Sc3Ti3Rh4In6 (Amm2)

Sc3Ti3Rh4In6 was built from Hf3Rh2In3 (P-62m; itself a constructed crystal) by replacing 50% of the Hf by Sc in an ordered pattern, then replacing Hf by Ti.

The geometry is from r2SCAN (VASP, 450 eV cutoff) under symmetry constraints. Values from PBEsol (Quantum ESPRESSO), the machine-learned potential MACE-MPA-0 and GAM (VASP) follow a separate relaxation.

Computing times, on virtual CPUs of a shared Intel Xeon server
Method | k-points | One run
r2SCAN (VASP) | 5×5×5 | not given
PBEsol (Quantum ESPRESSO) | 5×5×5 | 4.4 min on 16 CPUs
GAM (VASP) | 5×5×5 | not given
MACE-MPA-0 | n/a | under 1 s on 1 CPU
One run is the wall time to compute the 16-atom cell from scratch, at fixed geometry with those k-points, plus any analysis of its bands, orbitals and charges, which differs between methods.

GAM is a nonseparable gradient functional of the Minnesota family, made for molecules, including those with transition metals. The density of states is a broadened average over interpolated bands, and can be 20% or more from the value at the Fermi level itself.

data_Sc3Ti3Rh4In6
_symmetry_space_group_name_H-M 'Amm2'
_symmetry_Int_Tables_number 38
_cell_length_a 6.32
_cell_length_b 12.779
_cell_length_c 7.391
_cell_angle_alpha 90
_cell_angle_beta 90
_cell_angle_gamma 90
loop_
_atom_site_label
_atom_site_fract_x
_atom_site_fract_y
_atom_site_fract_z
Rh1 0.244 0.333 0.0002
In1 0.247 0 0.7649
In2 0.2477 0.1175 0.1175
Sc1 0 0 0.4173
Ti1 0.5 0 0.4275
Ti2 0 0.2881 0.2864
Sc2 0.5 0.2907 0.2907

At 0 K, MACE-MPA-0 finds no imaginary vibration in a supercell of 32 atoms.

Method | Formation energy (eV/atom) | Volume per atom (Å³) | Bulk modulus (GPa) | Density of states within 0.4 eV of E_F (states/eV per atom)
r2SCAN | −0.648 | 18.65 | n/a | 0.58
PBEsol | −0.594 | 18.12 | n/a | 0.63
MACE-MPA-0 | −0.569 | 18.68 | 101 | n/a
GAM | −0.430 | 19.26 | n/a | 0.74

It has no band gap in r2SCAN.